Relaxed point defects in SnP2O6 (Pbca)

Each is one defect in a periodic cell, named by the atoms that it adds and removes. Nearby atoms may have rearranged, and its site needn't be the most stable one. Unless it was free, the lattice is the bulk crystal's, which may come from another functional.

F in place of one O atom (FO95P32Sn16, atomic moments summing to 0.6 μB), loosely relaxed in HSE06:
144
Lattice="7.3286 -9.1096 0 -7.3286 -9.1096 0 0 0 -16.1622" pbc="T T T"
O 2.349 -7.777 -16.074
O -4.971 -7.668 -16.059
O -1.49 -15.156 -15.83
O -1.452 -6.017 -15.763
O -0.722 -3.121 -15.377
O -0.734 -12.309 -15.24
P 0.796 -2.697 -15.142
P 0.77 -11.863 -14.993
P 5.296 -11.419 -14.966
O 0.841 -10.373 -14.976
O 0.872 -1.211 -14.988
P -2.034 -11.435 -14.918
O -3.181 -12.38 -14.815
O 4.191 -12.405 -14.799
O -2.952 -7.661 -14.655
O 4.382 -7.701 -14.684
P 2.825 -7.393 -14.615
P -4.503 -7.316 -14.593
P -1.702 -15.857 -14.418
P -1.684 -6.747 -14.367
O -4.695 -5.854 -14.37
O 2.602 -5.933 -14.408
O -0.531 -16.738 -14.157
O -0.531 -7.657 -14.132
O 1.338 -3.518 -14.036
O 1.327 -12.575 -13.82
O -1.756 -10.522 -13.789
O 5.594 -10.502 -13.845
O -5.117 -8.252 -13.626
O 2.236 -8.328 -13.631
O -2.055 -14.82 -13.426
O -2.016 -5.724 -13.352
Sn 3.325 -13.416 -13.073
Sn 0.284 -9.361 -13.108
Sn -7.058 -9.338 -13.136
Sn 3.247 -4.336 -13.144
Sn -0.436 -13.411 -11.126
Sn -3.406 -9.272 -11.124
Sn 3.957 -9.279 -11.119
Sn -0.416 -4.263 -11.111
O 1.613 -14.78 -10.818
O 1.604 -5.651 -10.8
O -1.431 -8.22 -10.649
O 5.898 -8.227 -10.59
O 1.931 -10.434 -10.458
O -5.428 -10.416 -10.417
O -2.366 -12.58 -10.249
O -2.35 -3.448 -10.22
O 3.106 -7.592 -10.087
O -4.207 -7.584 -10.047
O -1.064 -14.951 -9.781
P -5.37 -6.687 -9.802
P 1.956 -6.689 -9.809
O -1.072 -5.836 -9.823
P -0.852 -16.414 -9.588
P -0.863 -7.3 -9.638
O 0.703 -16.727 -9.503
O 0.483 -12.306 -9.491
O 0.691 -7.612 -9.517
O 0.471 -3.191 -9.447
P 1.603 -11.336 -9.333
O -2.811 -10.278 -9.279
P 1.596 -2.224 -9.298
O 4.511 -10.262 -9.247
P -2.909 -11.765 -9.14
P 4.423 -11.749 -9.113
O -4.433 -12.169 -8.911
O 2.898 -12.159 -8.899
O 2.183 -15.063 -8.409
O 2.21 -5.985 -8.406
O -1.396 -7.709 -8.208
O 5.971 -7.706 -8.146
O -6.002 -10.471 -7.986
O 1.303 -10.445 -8.047
O -2.249 -12.222 -7.784
O -2.251 -3.099 -7.756
O -2.964 -6.011 -7.283
O 4.386 -6.01 -7.252
P -4.492 -6.394 -7.043
P 2.87 -6.44 -7.046
O -4.607 -7.878 -6.88
O 2.793 -7.928 -6.913
P -1.669 -6.851 -6.894
P -1.637 -15.944 -6.836
O -0.524 -14.967 -6.686
O -0.776 -10.538 -6.711
O -0.543 -5.889 -6.728
P 0.779 -10.834 -6.607
P 0.809 -1.782 -6.551
O -0.745 -1.458 -6.647
O 1.011 -12.289 -6.392
P -2.018 -11.483 -6.393
P 5.322 -11.494 -6.354
O 1.011 -3.25 -6.385
O -3.186 -10.591 -6.151
O 4.165 -10.59 -6.1
O 2.308 -14.659 -5.951
O 2.297 -5.637 -5.942
O -1.983 -7.779 -5.786
O 5.377 -7.75 -5.719
O 1.339 -9.879 -5.623
O -5.934 -9.986 -5.537
O -1.653 -12.489 -5.376
O -1.662 -3.414 -5.353
Sn -3.976 -8.913 -5.065
Sn 0.382 -4.818 -5.078
Sn 0.406 -13.841 -5.047
Sn 3.325 -8.94 -5.042
O 2.279 -12.316 -3.308
Sn -0.382 -8.772 -3.061
Sn -3.255 -13.974 -3
Sn 7.115 -8.905 -3.026
Sn -3.17 -4.871 -3.034
P 2.074 -10.911 -2.821
O 2.086 -3.44 -2.727
O 5.221 -10.039 -2.57
O -2.173 -10.007 -2.51
O 0.685 -10.503 -2.376
O -5.545 -7.688 -2.319
O 1.727 -7.698 -2.338
O -1.348 -14.826 -2.137
O -1.297 -5.686 -2.069
O 0.631 -1.473 -1.986
O -2.525 -3.299 -1.762
O -2.546 -12.405 -1.739
P 1.754 -2.409 -1.721
P 4.588 -10.943 -1.58
P -2.746 -10.945 -1.521
O 3.035 -10.628 -1.549
O -4.297 -10.627 -1.399
O 3.164 -5.864 -1.297
O -4.218 -5.745 -1.325
P -5.283 -6.778 -1.184
P 2.051 -6.847 -1.174
O -0.817 -17.09 -1.136
O -0.839 -7.965 -1.079
P -0.789 -15.6 -1.008
P -0.76 -6.478 -0.94
O 0.711 -15.128 -0.759
O 0.753 -6.049 -0.696
O 1.472 -3.135 -0.331
F 1.42 -12.39 -0.11
O -2.216 -10.568 -0.079
O 5.009 -10.551 -0.11

Se in place of one P atom (O96P31SeSn16, charge +1), loosely relaxed in r2SCAN+rVV10:
144
Lattice="7.3286 -9.1096 0 -7.3286 -9.1096 0 0 0 -16.1622" pbc="T T T"
O -1.494 -15.079 -16.111
O -1.513 -6.013 -16.08
O 1.421 -12.494 -16.021
O -2.25 -10.526 -16.047
O -0.823 -3.148 -15.228
O 4.366 -7.697 -15.072
O -3.01 -7.67 -14.951
P 0.712 -2.793 -14.957
O -0.804 -12.258 -14.941
P 5.202 -11.374 -14.911
P 2.819 -7.338 -14.898
P 0.748 -11.855 -14.768
O 0.847 -10.353 -14.787
P -4.563 -7.321 -14.783
O 2.657 -5.848 -14.807
O 0.865 -1.304 -14.827
P -1.71 -15.872 -14.734
O 4.071 -12.324 -14.677
P -2.07 -11.327 -14.664
P -1.724 -6.761 -14.669
O -0.524 -16.767 -14.551
O 2.589 -14.953 -14.606
O -3.266 -12.218 -14.524
O -0.552 -7.67 -14.498
O 5.523 -10.354 -13.884
O 1.226 -3.639 -13.851
O -5.131 -8.227 -13.752
O 2.266 -8.165 -13.798
O -2.065 -14.902 -13.671
O 1.287 -12.55 -13.556
O -1.759 -10.348 -13.595
O -2.033 -5.749 -13.634
Sn -7.119 -9.168 -13.199
Sn 3.219 -4.549 -13.173
Sn 3.304 -13.564 -13.094
Sn 0.315 -9.097 -13.12
Sn -0.313 -13.645 -11.079
Sn -3.207 -9.065 -11.082
Sn 4.148 -8.858 -11.086
Sn -0.3 -4.51 -11.093
O 2.173 -10.206 -10.761
O 1.741 -14.931 -10.624
O -5.208 -10.33 -10.595
O 1.695 -5.751 -10.506
O -2.19 -3.456 -10.462
O -2.249 -12.709 -10.363
O -1.257 -8.115 -10.339
O 5.973 -7.841 -10.221
O 0.603 -12.061 -9.895
P 1.778 -11.16 -9.702
O -4.073 -7.674 -9.66
O 0.564 -3.069 -9.714
O 3.184 -7.641 -9.598
O 4.74 -10.224 -9.508
P -5.226 -6.739 -9.521
P 1.734 -2.165 -9.52
P 4.576 -11.71 -9.392
O -2.62 -10.355 -9.416
P 2.049 -6.687 -9.415
O -0.962 -5.74 -9.423
O 3.016 -12.063 -9.261
P -2.797 -11.838 -9.298
P -0.776 -7.219 -9.262
O -0.703 -14.711 -9.182
O 0.835 -16.713 -9.064
P -0.682 -16.21 -9.136
O -4.339 -12.187 -9.106
O 0.767 -7.538 -8.978
O 1.498 -10.298 -8.359
O 2.375 -14.959 -8.203
O -5.848 -10.441 -8.175
O 2.37 -5.83 -8.094
O -2.197 -3.079 -7.984
O -2.185 -12.304 -7.886
O -1.444 -7.677 -7.888
O 6.095 -7.578 -7.717
O -0.65 -10.499 -7.123
P 0.918 -10.766 -6.987
O 1.131 -12.275 -6.915
O -0.668 -1.392 -6.939
P -4.433 -6.301 -6.788
O -2.895 -5.926 -6.83
O 4.491 -5.895 -6.789
P 0.871 -1.798 -6.792
P 2.926 -6.297 -6.692
O 0.981 -3.289 -6.667
P -1.836 -11.433 -6.612
P 5.368 -11.393 -6.618
O -4.612 -7.769 -6.588
O 2.827 -7.786 -6.596
P -1.626 -6.874 -6.527
P -1.605 -15.922 -6.381
O 4.22 -10.45 -6.438
O -0.447 -5.976 -6.359
O -3.001 -10.601 -6.231
O -0.441 -15.004 -6.069
O 2.254 -14.514 -5.766
O 1.415 -9.981 -5.842
O -5.864 -10.085 -5.706
O -1.281 -12.363 -5.555
O 2.326 -5.477 -5.612
O -1.979 -7.835 -5.451
O -1.656 -3.264 -5.546
Sn 0.544 -13.415 -5.354
O 5.358 -7.789 -5.335
Sn 3.347 -9.116 -4.971
Sn 0.367 -4.509 -4.99
Sn -4.003 -9.103 -4.948
O 1.207 -12.919 -3.629
Sn -3.202 -4.961 -3.179
Sn 6.993 -9.212 -3.073
Sn -3.319 -13.738 -3.028
Sn -0.4 -9.278 -3.027
O 5.036 -10.244 -2.586
O 2.023 -3.344 -2.573
O 1.588 -7.958 -2.544
O -5.641 -7.921 -2.494
O -1.363 -14.711 -2.424
O -2.355 -10.171 -2.37
O -1.362 -5.729 -2.389
O 4.441 -12.573 -1.702
Se 1.494 -12.046 -1.653
O 0.233 -11.001 -1.727
O 3.115 -6.076 -1.685
O 0.475 -1.509 -1.661
P 4.345 -11.071 -1.558
O -4.209 -5.996 -1.587
O 2.808 -10.69 -1.525
P 1.966 -7.008 -1.467
P 1.647 -2.418 -1.474
O -2.737 -12.494 -1.369
O -0.971 -8.019 -1.357
O 6.339 -7.937 -1.445
P -5.349 -6.957 -1.407
P -0.851 -15.558 -1.314
P -2.881 -11.004 -1.252
P -0.835 -6.529 -1.243
O 0.689 -15.174 -1.094
O -4.424 -10.625 -1.072
O 0.691 -6.119 -1.06
O 1.389 -3.268 -0.151
O 4.919 -10.642 -0.142
O 2.232 -7.833 -0.128
O -5.125 -7.75 -0.047

Se in place of one P atom (O96P31SeSn16, charge -1), loosely relaxed in r2SCAN+rVV10:
144
Lattice="7.3286 -9.1096 0 -7.3286 -9.1096 0 0 0 -16.1622" pbc="T T T"
O 1.332 -3.109 -15.958
O 5.352 -10.504 -15.949
O 0.636 -12.625 -15.72
O -1.921 -10.873 -15.6
O 4.304 -7.675 -15.544
O -3.013 -7.653 -15.429
P 2.779 -7.27 -15.285
P -4.508 -7.15 -15.15
P -1.71 -15.959 -15.148
P -1.653 -6.864 -15.089
O -0.592 -16.937 -14.962
O -0.57 -7.896 -15.009
O 2.686 -5.788 -15.048
O -4.508 -5.659 -14.984
O -0.739 -3.084 -14.596
P 5.345 -11.179 -14.517
P 0.819 -2.782 -14.49
P 0.617 -12.092 -14.306
O 4.128 -12.034 -14.33
O 0.873 -10.588 -14.26
O 2.251 -8.171 -14.226
O 1.048 -1.326 -14.234
P -2.107 -11.293 -14.063
O -5.101 -7.959 -14.056
O -2.008 -15.012 -14.045
O -3.37 -12.095 -13.941
O -1.861 -5.952 -13.942
O -0.912 -12.293 -13.792
O 5.631 -10.129 -13.499
O 1.37 -3.776 -13.532
O 1.428 -12.858 -13.285
Sn 0.269 -17.857 -13.185
Sn 3.457 -13.762 -13.175
O -1.933 -10.06 -13.248
Sn 0.33 -8.828 -13.243
Sn 3.327 -4.887 -13.158
Sn -0.24 -13.941 -11.127
Sn 3.988 -8.762 -11.075
Sn -3.334 -8.733 -11.111
Sn -0.276 -4.824 -11.117
O -5.304 -10.213 -10.894
O 2.037 -10.224 -10.869
O -2.191 -12.777 -10.763
O -2.162 -3.637 -10.697
O 1.752 -15.046 -10.322
O 1.723 -5.928 -10.318
O -1.374 -7.989 -10.175
O 5.913 -7.961 -10.167
O 0.549 -3.079 -10.157
O 0.545 -12.187 -10.116
P 1.713 -11.285 -9.882
O -2.61 -10.383 -9.947
O 4.707 -10.371 -9.866
P 1.709 -2.17 -9.913
P -2.787 -11.856 -9.765
O -4.343 -12.211 -9.669
P 4.542 -11.849 -9.697
O 2.99 -12.22 -9.638
O -4.216 -7.846 -9.288
O 3.105 -7.838 -9.316
O -0.864 -14.799 -9.159
P -5.326 -6.852 -9.181
P 2 -6.837 -9.179
O -0.88 -5.696 -9.182
P -0.841 -16.293 -9.039
P -0.836 -7.192 -9.046
O 0.671 -16.776 -8.813
O 0.679 -7.647 -8.775
O -5.822 -10.6 -8.482
O 1.539 -10.586 -8.455
O -2.273 -12.25 -8.313
O -2.289 -3.141 -8.245
O 2.248 -15.076 -7.869
O 2.289 -5.952 -7.88
O 5.799 -7.65 -7.693
O -1.539 -7.643 -7.705
O -0.671 -10.569 -7.375
O -0.677 -1.454 -7.333
P 0.843 -11.025 -7.105
P 0.837 -1.946 -7.125
O 0.883 -12.519 -6.957
P -1.998 -11.381 -6.999
O 0.842 -3.441 -6.992
P 5.325 -11.373 -6.936
O -3.101 -10.379 -6.862
O 4.22 -10.379 -6.79
O -3.004 -6.012 -6.522
O 4.352 -6.006 -6.508
P -4.56 -6.365 -6.423
P 2.793 -6.346 -6.424
P -1.711 -16.063 -6.266
P -1.73 -6.947 -6.279
O -4.733 -7.84 -6.24
O 2.608 -7.818 -6.244
O -0.538 -15.164 -6.038
O -5.887 -10.281 -6.016
O 1.391 -10.219 -5.987
O -0.563 -6.045 -6.038
O -1.738 -12.307 -5.87
O -1.726 -3.191 -5.812
O 2.168 -14.56 -5.423
O 2.195 -5.42 -5.433
O -2.053 -8.011 -5.297
O 5.296 -8.01 -5.276
Sn -3.966 -9.467 -5.079
Sn 0.238 -13.412 -5.047
Sn 3.319 -9.429 -5.022
Sn 0.226 -4.301 -5.04
Sn 0.036 -0.34 -3.074
Sn -3.387 -13.369 -2.999
Sn 3.781 -13.258 -2.975
Sn -0.288 -9.517 -2.935
O 1.585 -7.912 -2.921
O -1.502 -14.652 -2.767
O -5.47 -7.852 -2.807
O -1.541 -5.352 -2.669
O 5.764 -10.645 -2.289
O 1.791 -12.19 -2.203
O 2.055 -3.05 -2.181
O 3.077 -5.991 -2.077
O -1.116 -7.782 -1.951
O -0.95 -17.007 -1.928
O -2.12 -10.358 -1.879
P 1.902 -6.896 -1.888
O -4.199 -5.84 -1.851
P -5.322 -6.817 -1.758
P -0.864 -15.523 -1.746
P -0.936 -6.315 -1.717
O 0.661 -15.078 -1.635
O 0.629 -5.966 -1.632
O 3.497 -10.042 -1.431
P 4.74 -10.897 -1.227
O -6.455 -10.141 -1.173
O 4.41 -12.382 -1.131
O 0.626 -10.123 -1.108
O -2.73 -12.671 -1.032
P -5.517 -11.287 -1.004
Se 1.826 -11.262 -0.819
P -2.673 -11.191 -0.783
O 2.08 -7.632 -0.485
O -4.15 -10.673 -0.447
O -1.429 -15.136 -0.319
O -5.227 -7.54 -0.341
O -1.416 -5.978 -0.238

Se in place of one P atom (O96P31SeSn16, charge -3), loosely relaxed in r2SCAN+rVV10:
144
Lattice="7.3286 -9.1096 0 -7.3286 -9.1096 0 0 0 -16.1622" pbc="T T T"
O 2.345 -7.799 -16.121
O -4.945 -7.699 -16.133
O 1.681 -12.711 -16.004
O -1.51 -15.253 -15.792
O -1.45 -6.129 -15.79
O -0.689 -3.095 -15.666
P 0.82 -2.629 -15.493
O 0.868 -1.147 -15.249
P 5.29 -11.485 -15.141
O -3.008 -12.538 -14.947
P -1.77 -11.681 -14.864
O -0.523 -12.622 -14.765
P 1.066 -12.112 -14.823
O 0.925 -10.582 -14.823
O 4.363 -12.586 -14.748
O -2.927 -7.83 -14.725
O 4.351 -7.777 -14.666
P 2.785 -7.461 -14.632
P -4.464 -7.41 -14.649
P -1.751 -15.916 -14.365
O -0.476 -7.935 -14.368
P -1.607 -6.962 -14.443
O 2.559 -5.994 -14.422
O 1.438 -3.484 -14.442
O -4.591 -5.953 -14.343
O 5.639 -10.501 -14.072
O -0.567 -16.764 -14.036
O -1.751 -10.629 -13.809
O -5.133 -8.36 -13.722
O 2.197 -8.403 -13.657
O 1.602 -12.564 -13.454
O -2.156 -14.876 -13.388
O -1.842 -6.027 -13.322
Sn 3.202 -4.296 -13.318
Sn 0.251 -0.376 -13.305
Sn 0.267 -9.526 -13.13
Sn 3.472 -13.528 -13.023
Sn -0.511 -13.391 -11.105
Sn -3.494 -9.172 -11.087
Sn 3.889 -9.275 -11
Sn -0.574 -4.191 -11.049
O 1.514 -14.738 -10.772
O 1.413 -5.553 -10.785
O -1.524 -8.17 -10.595
O 1.877 -10.443 -10.413
O 5.813 -8.238 -10.433
O -5.565 -10.293 -10.34
O -2.529 -12.578 -10.228
O 2.958 -7.506 -10.209
O -2.472 -3.379 -10.028
O -4.273 -7.508 -9.938
O -1.156 -14.918 -9.758
P 1.852 -6.584 -9.804
O -1.216 -5.766 -9.77
P 1.866 -15.73 -9.725
P -0.97 -7.233 -9.586
P -0.944 -16.373 -9.465
O 0.632 -16.677 -9.409
O 0.36 -12.276 -9.447
O 0.587 -7.512 -9.434
O 0.314 -3.094 -9.402
P 1.472 -11.291 -9.263
O -2.918 -10.241 -9.294
P 1.442 -2.122 -9.239
P -3.05 -11.733 -9.128
O 4.361 -10.194 -9.055
O -4.59 -12.085 -8.867
P 4.279 -11.687 -8.918
O 2.743 -12.107 -8.727
O 2.213 -5.866 -8.45
O 2.076 -14.946 -8.354
O -1.541 -7.653 -8.169
O 1.1 -10.337 -8.059
O 5.915 -7.597 -8.011
O -6.193 -10.389 -7.916
O -2.401 -12.17 -7.761
O -2.432 -3.061 -7.552
O -3.081 -5.926 -7.227
O 4.337 -5.851 -7.178
O 2.882 -7.938 -7.131
P 2.86 -6.478 -7.081
P -4.631 -6.227 -6.95
O -0.542 -14.679 -6.791
O -1.003 -10.393 -6.775
P -1.794 -6.794 -6.842
P -1.63 -15.703 -6.726
O -4.817 -7.696 -6.703
O -0.645 -5.853 -6.686
P 0.575 -10.566 -6.567
P 0.664 -1.733 -6.461
O -0.903 -1.446 -6.485
P -2.234 -11.331 -6.403
O -3.431 -10.426 -6.313
O 0.935 -3.198 -6.315
O 0.879 -11.976 -6.175
P 5.183 -11.513 -6.114
O 2.168 -5.74 -5.971
O 2.222 -14.384 -5.922
O 1.035 -9.428 -5.757
O -2.133 -7.737 -5.756
O 4.023 -10.684 -5.706
O -6.07 -9.902 -5.479
O 5.5 -7.417 -5.527
O -1.918 -12.24 -5.29
O -1.677 -3.488 -5.216
Sn -4.11 -8.875 -4.988
Sn 0.395 -4.863 -5.024
Sn 0.361 -13.615 -4.86
Sn 3.063 -9.104 -4.364
O 2.06 -12.831 -3.423
O 1.33 -10.159 -3.259
Sn -0.284 -8.751 -3.253
Sn -3.399 -4.907 -3.2
Sn -3.088 -14.198 -3.084
Sn 7.166 -9.031 -2.935
O 2.541 -3.413 -2.91
O 4.211 -9.927 -2.565
O -1.697 -10.311 -2.537
O -5.719 -10.201 -2.466
O -5.592 -7.513 -2.413
O 1.784 -7.544 -2.408
Se 1.5 -11.63 -2.181
O -1.367 -15.269 -2.138
O -1.287 -5.67 -2.091
O 4.52 -12.428 -2.027
O -0.866 -1.759 -2.04
O -2.118 -12.731 -1.854
P -5.083 -11.432 -1.945
P 4.963 -11.01 -1.834
P -2.225 -11.277 -1.539
O -4.207 -5.695 -1.296
O -3.75 -10.927 -1.227
O -0.73 -7.996 -1.172
P 2.077 -6.771 -1.174
P -5.286 -6.715 -1.201
O 3.206 -5.791 -1.233
P -0.742 -6.501 -1.007
O -0.633 -17.311 -0.867
P -0.747 -15.815 -0.907
O 0.685 -15.153 -0.678
O 0.768 -6.009 -0.683
O 1.445 -2.97 -0.732
O 4.736 -10.724 -0.239
O -1.591 -10.961 -0.13

Se in place of one P atom (O96P31SeSn16, charge -2, atomic moments summing to 0.7 μB), loosely relaxed in r2SCAN+rVV10:
144
Lattice="7.3286 -9.1096 0 -7.3286 -9.1096 0 0 0 -16.1622" pbc="T T T"
O -4.967 -7.557 -16.109
O -1.464 -15.036 -15.957
O -2.105 -10.531 -16.037
O 1.31 -12.523 -15.897
O -1.44 -5.938 -15.923
O -0.757 -3.06 -15.358
P 5.279 -11.236 -15.093
P 0.767 -2.735 -15.066
O 4.41 -7.656 -14.917
O 0.966 -1.253 -14.9
O 4.136 -12.17 -14.831
O 0.721 -10.294 -14.789
P 2.849 -7.334 -14.79
O -0.841 -12.246 -14.661
P 0.76 -11.822 -14.732
O -2.94 -7.539 -14.734
P -1.692 -15.805 -14.578
P -2.066 -11.269 -14.604
P -4.492 -7.177 -14.645
O 2.659 -5.85 -14.65
O -3.313 -12.113 -14.527
P -1.637 -6.638 -14.503
O -0.493 -16.67 -14.351
O 2.645 -14.82 -14.421
O -0.489 -7.574 -14.304
O 5.622 -10.269 -14.006
O 1.233 -3.607 -13.953
O 2.297 -8.205 -13.725
O -5.113 -8.122 -13.681
O -1.86 -10.224 -13.562
O -2.086 -14.83 -13.531
O -1.921 -5.602 -13.485
O 1.342 -12.28 -13.387
Sn -7.075 -9.224 -13.213
Sn 3.317 -13.221 -13.135
Sn 0.303 -9.159 -13.084
Sn 3.187 -4.421 -13.143
Sn -0.368 -13.557 -11.158
Sn 3.984 -9.226 -11.123
Sn -3.388 -9.143 -11.145
Sn -0.376 -4.441 -11.113
O 1.627 -14.851 -10.671
O 1.624 -5.796 -10.685
O -5.377 -10.405 -10.532
O 2.011 -10.387 -10.491
O -1.42 -8.156 -10.525
O 5.926 -8.186 -10.549
O -2.314 -12.626 -10.382
O -2.301 -3.561 -10.312
O 3.145 -7.694 -9.857
O -4.196 -7.635 -9.802
O -1.035 -14.948 -9.609
O 0.497 -12.263 -9.612
P 1.981 -6.781 -9.637
P -5.371 -6.731 -9.616
O -0.981 -5.829 -9.569
O 0.487 -3.172 -9.567
P -0.866 -16.429 -9.467
P -0.838 -7.316 -9.452
P 1.652 -11.337 -9.411
O 4.596 -10.35 -9.35
O -2.765 -10.315 -9.405
P 1.64 -2.233 -9.427
O 0.694 -16.766 -9.302
P -2.862 -11.807 -9.275
O 0.709 -7.694 -9.296
P 4.47 -11.84 -9.219
O -4.399 -12.216 -9.065
O 2.93 -12.229 -9.03
O 2.228 -5.996 -8.271
O 2.176 -15.054 -8.239
O -5.929 -10.495 -8.091
O 1.402 -10.5 -8.076
O -1.423 -7.775 -8.051
O 5.865 -7.804 -8.085
O -2.222 -12.267 -7.903
O -2.235 -3.201 -7.842
O -2.961 -6.051 -7.107
O 4.398 -6.052 -7.081
O -0.741 -10.556 -6.861
P 2.869 -6.461 -6.889
P -4.504 -6.42 -6.876
O 2.744 -7.945 -6.756
O -0.73 -1.489 -6.843
P -1.634 -16.055 -6.726
P 0.803 -10.93 -6.665
O -4.644 -7.906 -6.737
P -1.682 -6.932 -6.716
P 0.818 -1.861 -6.693
O -0.466 -15.148 -6.62
O 0.97 -3.348 -6.58
O 0.951 -12.411 -6.518
P -2.022 -11.458 -6.53
P 5.334 -11.51 -6.476
O -0.527 -6.001 -6.537
O -3.19 -10.526 -6.406
O 4.165 -10.61 -6.264
O 2.32 -14.68 -5.771
O 2.297 -5.619 -5.806
O -5.937 -10.129 -5.618
O 1.353 -10.039 -5.619
O -2.027 -7.877 -5.63
O 5.353 -7.888 -5.632
O -1.72 -12.402 -5.439
O -1.62 -3.383 -5.431
Sn -4.004 -9.093 -5.017
Sn 0.389 -4.737 -5.015
Sn 0.449 -13.804 -4.936
Sn 3.33 -9.095 -4.934
O 2.147 -12.61 -3.697
Sn -3.185 -4.756 -3.249
Sn 7.125 -8.988 -3.066
Sn -3.234 -13.779 -2.997
Sn -0.297 -9.073 -3.017
O 5.379 -10.149 -2.765
O 2.164 -3.234 -2.65
O 1.701 -7.671 -2.504
O 0.28 -11.015 -2.404
O -5.47 -7.723 -2.381
O -1.351 -14.746 -2.269
O -2.245 -10.008 -2.33
O -1.267 -5.669 -2.236
Se 1.428 -12.244 -2.123
O 4.579 -12.342 -1.877
P 4.449 -10.822 -1.761
O 3.077 -10.265 -1.793
O 0.662 -1.362 -1.749
O -2.575 -12.408 -1.472
O -4.209 -5.688 -1.485
P 1.786 -2.315 -1.545
O 3.199 -5.888 -1.438
O -0.87 -17.027 -1.256
P -2.73 -10.929 -1.272
P 2.049 -6.842 -1.33
P -5.246 -6.745 -1.295
O -0.81 -7.948 -1.161
P -0.788 -15.535 -1.143
O -4.278 -10.585 -1.058
P -0.744 -6.451 -1.097
O 0.721 -15.098 -0.929
O 0.778 -6.002 -0.847
O 5.093 -10.481 -0.285
O 1.465 -3.196 -0.25
O 2.314 -7.772 -0.05

Se in place of one P atom (O96P31SeSn16, atomic moments summing to 0.8 μB), loosely relaxed in r2SCAN+rVV10:
144
Lattice="7.3286 -9.1096 0 -7.3286 -9.1096 0 0 0 -16.1622" pbc="T T T"
O -2.094 -10.748 -16.158
O 2.277 -7.83 -16.046
O -5.052 -7.67 -15.963
O -1.644 -15.277 -15.766
O -1.454 -6.166 -15.589
O 0.716 -10.284 -15.398
O -0.639 -3.207 -15.388
O -0.649 -12.608 -15.169
Se 1.085 -11.937 -15.23
P 0.876 -2.768 -15.098
P 5.353 -11.546 -14.964
P -1.883 -11.673 -14.877
O 0.928 -1.28 -14.897
O 4.282 -12.589 -14.779
O -3.099 -12.523 -14.7
O 4.289 -7.876 -14.609
P 2.734 -7.55 -14.561
O -3.051 -7.762 -14.537
P -4.593 -7.319 -14.497
P 5.536 -6.903 -14.361
O 2.629 -14.941 -14.28
O -0.6 -16.883 -14.154
P -1.726 -6.938 -14.234
O 2.495 -6.122 -14.208
O -0.615 -7.895 -13.968
O 1.398 -3.618 -13.997
O 5.62 -10.644 -13.815
O -1.565 -10.726 -13.741
O 2.146 -8.592 -13.66
O 1.288 -11.726 -13.488
O -5.249 -8.202 -13.506
Sn 0.348 -9.729 -13.363
O -2.143 -15.005 -13.33
O -2.035 -5.911 -13.188
Sn 0.22 -0.325 -13.067
Sn 3.262 -4.461 -13.035
Sn 3.573 -13.538 -12.948
Sn -0.398 -13.428 -11.187
Sn -3.351 -9.172 -11.143
Sn 4.003 -9.146 -11.143
Sn -0.351 -4.24 -11.135
O 1.668 -14.776 -10.825
O 1.595 -5.61 -10.797
O -1.35 -8.185 -10.671
O 1.936 -10.324 -10.595
O 5.933 -8.116 -10.582
O -5.373 -10.333 -10.471
O -2.334 -12.558 -10.342
O -2.324 -3.375 -10.323
O -4.147 -7.553 -9.96
O 3.141 -7.511 -10.049
P -5.326 -6.651 -9.764
P 1.975 -6.62 -9.774
O -1.064 -5.779 -9.827
O -0.983 -14.857 -9.707
O 0.47 -12.202 -9.634
P -0.84 -7.249 -9.636
P -0.813 -16.337 -9.544
P 1.6 -11.236 -9.469
O 0.489 -3.102 -9.504
O 0.742 -16.69 -9.447
O -2.758 -10.244 -9.359
O 0.719 -7.543 -9.44
P 1.636 -2.148 -9.356
O 4.521 -10.192 -9.314
P -2.868 -11.738 -9.226
P 4.426 -11.689 -9.208
O -4.403 -12.128 -8.991
O 2.887 -12.092 -9.046
O 2.197 -14.97 -8.391
O 2.24 -5.856 -8.403
O 1.308 -10.356 -8.175
O -1.434 -7.67 -8.229
O 5.966 -7.647 -8.123
O -5.952 -10.402 -8.034
O -2.217 -12.198 -7.864
O -2.273 -3.069 -7.847
O -2.956 -5.939 -7.254
O 4.409 -5.898 -7.219
O 2.825 -7.836 -6.951
P -4.497 -6.293 -7.003
P 2.884 -6.341 -7.033
P -1.674 -6.823 -6.892
P -1.626 -15.869 -6.806
O -0.787 -10.442 -6.847
O -4.642 -7.778 -6.825
O -0.755 -1.404 -6.772
O -0.489 -14.907 -6.679
P 0.777 -10.736 -6.721
O -0.518 -5.884 -6.737
P 0.801 -1.732 -6.617
O 0.999 -12.199 -6.497
P -2.024 -11.39 -6.493
O 0.993 -3.209 -6.46
P 5.301 -11.433 -6.448
O -3.218 -10.504 -6.317
O 4.141 -10.522 -6.221
O 2.313 -14.523 -5.93
O 2.282 -5.561 -5.923
O 1.328 -9.756 -5.76
O -2.001 -7.769 -5.8
O 5.377 -7.676 -5.69
O -5.963 -9.939 -5.582
O -1.665 -12.357 -5.432
O -1.673 -3.348 -5.438
Sn 0.379 -13.687 -5.064
Sn -3.98 -8.91 -5.087
Sn 3.297 -8.897 -5.084
Sn 0.334 -4.734 -5.095
O 2.351 -12.493 -3.19
Sn -0.29 -8.767 -3.06
O 1.083 -10.354 -2.966
Sn -3.285 -4.939 -3.01
Sn -3.307 -14.057 -2.948
Sn 7.034 -8.99 -2.921
O 2.143 -3.413 -2.702
O 5.053 -10.054 -2.491
O -1.965 -10.187 -2.435
O 1.696 -7.614 -2.319
P 1.694 -11.523 -2.226
O -5.633 -7.666 -2.243
O -1.44 -15.001 -2.097
O -1.426 -5.83 -1.912
O 0.705 -1.458 -1.854
O -2.496 -3.384 -1.784
O -2.545 -12.556 -1.654
P 1.847 -2.398 -1.66
P -2.626 -11.077 -1.457
P 4.49 -11.055 -1.541
O 2.935 -10.871 -1.353
O -4.172 -10.641 -1.35
O 0.755 -12.141 -1.229
O 3.121 -5.836 -1.166
O -4.337 -5.701 -1.213
P -5.381 -6.765 -1.095
P 1.996 -6.82 -1.106
O 6.494 -8.099 -1.012
P -0.877 -15.709 -0.923
O -0.746 -8.084 -0.937
P -0.795 -6.59 -0.818
O 0.594 -15.159 -0.62
O 0.7 -6.04 -0.593
O 1.604 -3.166 -0.276
O 5.007 -10.669 -0.075
